Relaxed surfaces of Fe2Co13 (C2/m)

Miller indices refer to the conventional cell with roughly a = 12.7 Å, b = 3.5 Å, c = 7.5 Å, beta = 101.3°. A slab's termination, or an adsorbate's site, needn't be the most stable one. Unless it was free, the lattice is the bulk crystal's, which may come from another functional.

A (510) slab (78 Co and 12 Fe atoms, net moment 175.8 μB), relaxed in r2SCAN:
90
Lattice="7.4714 0 0 1.2485 10.7949 0 0 0 24.3601" pbc="T T F"
Fe 6.224 6.486 7.018
Fe 2.497 4.35 7.067
Co 1.233 6.512 7.126
Co 3.75 6.512 7.125
Co 2.493 8.655 7.112
Co 2.487 0.004 7.168
Co 4.983 0.011 7.153
Co 7.472 0.012 7.168
Co 1.245 2.153 7.165
Co 3.743 2.152 7.167
Co 6.227 2.163 7.157
Co 5.001 4.313 7.174
Co 7.464 4.311 7.178
Co 4.95 8.652 7.163
Co 7.506 8.655 7.163
Co 1.245 0.739 9.111
Co 3.702 0.731 9.121
Co 6.259 0.737 9.114
Co 2.492 2.876 9.135
Co 4.984 2.887 9.114
Co 7.472 2.871 9.136
Co 3.761 5.016 9.148
Co 6.226 5.021 9.146
Fe 2.494 7.183 9.084
Co 5.006 7.157 9.132
Co 7.455 7.161 9.132
Co 1.262 9.374 9.106
Co 3.723 9.369 9.108
Fe 6.226 9.358 9.105
Co 1.229 5.016 9.152
Co 2.479 1.46 11.143
Co 7.482 1.458 11.147
Fe 4.98 1.438 11.16
Co 1.247 3.614 11.152
Co 3.708 3.6 11.166
Co 6.25 3.605 11.156
Co 2.495 5.749 11.179
Co 4.978 5.763 11.155
Co 7.471 5.755 11.17
Co 1.225 7.906 11.151
Co 3.76 7.906 11.153
Co 6.225 7.899 11.176
Fe 2.492 10.082 11.159
Co 4.992 10.062 11.173
Co 7.464 10.062 11.173
Co 3.744 2.135 13.217
Co 6.212 2.138 13.213
Fe 1.243 2.158 13.2
Co 2.48 4.329 13.187
Fe 4.979 4.309 13.201
Co 7.479 4.329 13.187
Co 1.247 6.492 13.185
Co 3.711 6.485 13.207
Co 6.246 6.485 13.209
Co 2.494 8.628 13.205
Co 4.976 8.642 13.181
Co 7.472 8.636 13.19
Co 3.763 10.791 13.194
Co 6.224 10.777 13.208
Co 8.693 10.786 13.204
Co 1.239 0.709 15.246
Co 3.731 0.72 15.225
Co 6.222 0.725 15.224
Co 2.521 2.865 15.24
Co 4.978 2.857 15.249
Co 7.435 2.859 15.246
Co 2.465 7.233 15.228
Co 7.488 7.23 15.228
Co 1.245 9.37 15.214
Co 3.711 9.375 15.212
Co 6.242 9.375 15.208
Fe 1.245 5.033 15.255
Co 3.748 5.022 15.252
Co 6.21 5.017 15.254
Fe 4.977 7.208 15.276
Co 2.48 1.444 17.193
Co 4.978 1.443 17.195
Co 7.468 1.433 17.203
Co 1.24 3.585 17.207
Co 3.735 3.592 17.192
Co 6.222 3.584 17.192
Co 2.521 5.738 17.197
Co 4.979 5.736 17.248
Co 7.436 5.736 17.197
Co 3.721 7.879 17.235
Co 6.239 7.879 17.234
Co 2.471 10.078 17.186
Co 7.479 10.08 17.182
Fe 1.247 7.904 17.342
Fe 4.974 10.04 17.293

A (11-3) slab (78 Co and 12 Fe atoms, net moment 175.7 μB), relaxed in r2SCAN:
90
Lattice="6.5971 0 0 2.3574 12.2351 0 0 0 24.3506" pbc="T T F"
Fe 1.87 6.012 7.032
Fe 5.179 11.72 7.035
Co 0.917 1.092 7.149
Co 3.328 1.943 7.131
Co 1.407 3.545 7.125
Co 6.556 7.631 7.124
Co 2.383 8.457 7.143
Co 7.068 10.068 7.129
Co 5.191 0.291 7.155
Co 5.678 2.728 7.178
Co 3.771 4.337 7.173
Co 6.093 5.17 7.152
Co 4.248 6.802 7.17
Co 4.727 9.245 7.169
Co 2.798 10.871 7.187
Co 3.778 0.569 9.103
Co 6.098 1.356 9.141
Fe 1.88 2.193 9.079
Co 4.274 3.009 9.131
Co 6.578 3.83 9.117
Co 2.382 4.653 9.108
Co 4.716 5.437 9.146
Co 7.036 6.26 9.094
Co 2.838 7.056 9.149
Co 5.149 7.882 9.128
Fe 7.533 8.709 9.077
Co 3.316 9.526 9.141
Co 5.622 10.343 9.111
Co 8.005 11.176 9.117
Co 3.764 11.947 9.148
Co 4.704 1.651 11.138
Co 2.841 3.284 11.137
Co 5.648 6.543 11.136
Co 6.107 8.981 11.136
Co 0.013 0.013 11.158
Co 2.333 0.815 11.159
Co 0.47 2.44 11.173
Co 5.169 4.078 11.167
Fe 0.949 4.906 11.154
Co 3.325 5.723 11.167
Co 1.437 7.353 11.158
Co 3.77 8.161 11.16
Co 1.892 9.785 11.173
Co 4.221 10.605 11.165
Fe 6.59 11.427 11.156
Co 5.192 0.268 13.215
Co 0.918 1.088 13.184
Fe 3.295 1.905 13.196
Co 5.671 2.733 13.184
Co 1.402 3.527 13.213
Co 3.774 4.371 13.178
Co 6.136 5.16 13.212
Co 1.911 5.996 13.192
Co 4.23 6.798 13.192
Fe 6.608 7.619 13.194
Co 2.38 8.441 13.186
Co 4.709 9.261 13.178
Co 7.091 10.065 13.214
Co 2.831 10.885 13.19
Co 5.164 11.693 13.193
Co 6.124 1.374 15.204
Co 1.861 2.158 15.243
Co 4.262 2.981 15.234
Co 6.567 3.802 15.219
Co 4.743 5.455 15.21
Co 7.062 6.242 15.247
Co 2.836 7.099 15.203
Co 5.193 7.87 15.234
Co 7.576 8.703 15.239
Co 3.285 9.52 15.209
Co 8.049 11.164 15.223
Co 3.763 11.99 15.202
Co 3.805 0.551 15.257
Fe 2.364 4.618 15.272
Fe 5.665 10.337 15.273
Co 6.592 0.009 17.18
Co 4.748 1.641 17.199
Co 7.069 2.474 17.178
Co 2.837 3.266 17.226
Co 5.163 4.083 17.172
Co 7.512 4.868 17.22
Co 3.327 5.719 17.201
Co 5.65 6.52 17.196
Co 3.802 8.175 17.164
Co 6.13 8.978 17.222
Co 8.471 9.801 17.181
Co 4.218 10.589 17.207
Co 6.641 11.415 17.227
Fe 2.373 0.799 17.319
Fe 1.421 7.326 17.315

A (310) slab (52 Co and 8 Fe atoms, net moment 118 μB), relaxed in r2SCAN:
60
Lattice="7.4714 0 0 1.2485 8.1743 0 0 0 24.3877" pbc="T T F"
Co 2.516 7.618 7.249
Co 4.955 7.619 7.244
Fe 7.467 7.736 7.179
Co 2.492 1.517 7.713
Co 4.946 1.539 7.728
Co 7.508 1.535 7.729
Co 1.252 3.594 8.234
Co 3.736 3.591 8.24
Co 6.23 3.593 8.221
Co 2.492 5.669 8.642
Co 4.995 5.673 8.639
Co 7.477 5.694 8.618
Co 1.241 7.757 9.258
Fe 3.741 7.81 9.282
Co 6.24 7.76 9.255
Co 3.734 1.746 9.792
Fe 6.228 1.706 9.783
Co 1.251 1.753 9.792
Co 2.492 3.834 10.285
Co 4.958 3.814 10.299
Co 7.493 3.829 10.286
Co 1.249 5.884 10.814
Co 3.741 5.88 10.83
Co 6.227 5.9 10.799
Co 2.463 7.981 11.415
Co 5.02 7.977 11.412
Co 7.473 7.96 11.414
Fe 2.493 1.906 11.943
Co 4.997 1.88 11.957
Co 7.459 1.883 11.957
Co 1.261 4.011 12.43
Co 3.723 4.014 12.431
Fe 6.227 3.987 12.444
Co 2.496 6.108 12.974
Co 4.948 6.091 12.976
Co 7.505 6.087 12.972
Co 4.979 0.014 13.558
Co 7.471 0.009 13.574
Co 3.742 8.168 13.589
Co 1.227 2.065 14.102
Co 3.762 2.08 14.088
Co 6.228 2.06 14.103
Co 4.986 4.148 14.596
Co 7.469 4.141 14.596
Fe 2.492 4.188 14.605
Co 1.256 6.311 15.13
Co 3.728 6.308 15.133
Fe 6.227 6.258 15.106
Co 3.725 0.221 15.748
Co 6.228 0.225 15.746
Co 1.242 0.2 15.77
Co 4.984 2.303 16.147
Co 2.49 2.3 16.167
Co 7.468 2.3 16.154
Co 1.212 4.359 16.659
Co 3.774 4.354 16.66
Co 6.228 4.377 16.675
Co 5.013 6.449 17.144
Co 7.453 6.45 17.138
Fe 2.502 6.332 17.209

A (100) slab (26 Co and 4 Fe atoms, net moment 59.9 μB), relaxed in r2SCAN:
30
Lattice="3.5253 0 0 0 7.4714 0 0 0 25.3727" pbc="T T F"
Co 0 2.348 7.196
Fe 0 4.936 7.159
Co 0 7.41 7.249
Co 1.763 1.282 8.299
Co 1.763 3.742 8.307
Co 1.763 6.245 8.318
Co 0 0.015 9.595
Co 0 2.513 9.55
Co 0 4.991 9.586
Co 1.763 1.242 10.801
Co 1.763 3.781 10.798
Co 1.763 6.242 10.787
Co 0 4.997 12.042
Co 0 7.471 12.047
Fe 0 2.502 12.065
Co 1.763 1.249 13.325
Co 1.763 3.722 13.331
Fe 1.763 6.218 13.308
Co 0 0.006 14.572
Co 0 2.478 14.586
Co 0 4.939 14.574
Co 1.763 1.233 15.778
Co 1.763 3.728 15.787
Co 1.763 6.207 15.823
Co 0 2.475 17.054
Co 0 4.978 17.066
Co 0 7.438 17.074
Co 1.763 1.31 18.124
Fe 1.763 3.784 18.214
Co 1.763 6.372 18.176
